Relaxed structures from a DFT study of a free-standing 1.33 nm diameter [111] nanowire of RhAl (Pm-3m); 54 atoms per repeat

They can include metastable forms, forms that only their symmetry keeps from distorting, and reference structures, such as a clean host or a free molecule. Many lattices were held, and may come from another functional.

A wire (27 Al and 27 Rh atoms), relaxed in PBEsol:
54
Lattice="5.157 0 0 0 23.2 0 0 -11.6 20.0918" pbc="T F F"
Al 2.579 5.8 4.447
Rh 0 5.8 4.549
Al 0.804 3.415 4.558
Rh 3.357 3.449 4.629
Rh 1.8 8.151 4.629
Al 4.353 8.185 4.558
Al 2.584 2.081 6.54
Al 2.573 9.519 6.54
Rh 0.012 2.217 6.622
Rh 1.716 4.621 6.625
Al 4.3 4.584 6.575
Al 0.857 7.016 6.575
Rh 3.441 6.979 6.625
Rh 5.145 9.383 6.622
Al 4.292 0.904 8.578
Al 0.859 3.374 8.646
Al 4.298 8.226 8.646
Al 0.865 10.696 8.578
Rh 1.707 1.043 8.655
Rh 3.438 3.404 8.662
Rh 0 5.8 8.66
Al 2.579 5.8 8.667
Rh 1.719 8.196 8.662
Rh 3.45 10.557 8.655
Al 0.915 -0.145 10.724
Rh 3.519 -0.067 10.719
Rh 0.003 2.248 10.735
Al 2.576 2.186 10.728
Rh 1.719 4.599 10.739
Al 4.298 4.606 10.735
Al 0.86 6.994 10.735
Rh 3.438 7.001 10.739
Al 2.581 9.414 10.728
Rh 5.154 9.352 10.735
Rh 1.638 11.667 10.719
Al 4.242 11.745 10.724
Rh 1.719 1.04 12.794
Al 4.297 0.951 12.845
Al 0.862 3.402 12.835
Rh 3.435 3.427 12.778
Rh 0 5.8 12.813
Al 2.579 5.8 12.847
Rh 1.722 8.173 12.778
Al 4.295 8.198 12.835
Al 0.86 10.649 12.845
Rh 3.438 10.56 12.794
Rh 5.076 2.284 14.79
Rh 0.081 9.316 14.79
Al 2.523 2.24 14.856
Rh 1.731 4.626 14.861
Rh 3.426 6.974 14.861
Al 2.634 9.36 14.856
Al 4.303 4.623 15.02
Al 0.854 6.977 15.02

A wire (27 Al and 27 Rh atoms), relaxed in r2SCAN:
54
Lattice="5.157 0 0 0 23.2 0 0 -11.6 20.0918" pbc="T F F"
Rh 0 5.8 4.534
Al 2.579 5.8 4.454
Al 0.805 3.412 4.56
Rh 3.35 3.439 4.6
Rh 1.807 8.161 4.6
Al 4.352 8.188 4.56
Al 2.585 2.094 6.535
Al 2.573 9.506 6.535
Rh 0.007 2.203 6.612
Rh 1.714 4.621 6.618
Al 4.298 4.574 6.559
Al 0.859 7.026 6.559
Rh 3.443 6.979 6.618
Rh 5.15 9.396 6.612
Al 4.292 0.907 8.592
Rh 1.711 1.028 8.648
Al 0.86 3.366 8.641
Al 4.297 8.234 8.641
Rh 3.446 10.572 8.648
Al 0.865 10.693 8.592
Rh 3.438 3.4 8.66
Rh 0 5.8 8.651
Al 2.579 5.8 8.67
Rh 1.719 8.2 8.66
Al 0.912 -0.145 10.72
Rh 3.525 -0.096 10.724
Rh 0.004 2.242 10.739
Al 2.577 2.167 10.728
Rh 1.719 4.592 10.743
Al 4.297 4.609 10.734
Al 0.86 6.991 10.734
Rh 3.438 7.008 10.743
Al 2.58 9.433 10.728
Rh 5.153 9.358 10.739
Rh 1.633 11.696 10.724
Al 4.245 11.745 10.72
Rh 1.718 1.026 12.802
Al 4.296 0.957 12.842
Rh 3.434 3.421 12.781
Rh 0 5.8 12.818
Rh 1.723 8.179 12.781
Al 0.861 10.643 12.842
Rh 3.439 10.574 12.802
Al 0.861 3.393 12.851
Al 2.579 5.8 12.857
Al 4.296 8.207 12.851
Rh 5.071 2.265 14.813
Rh 0.086 9.335 14.813
Al 2.526 2.243 14.857
Rh 1.726 4.624 14.878
Rh 3.431 6.976 14.878
Al 2.631 9.357 14.857
Al 4.302 4.613 15.011
Al 0.855 6.987 15.011
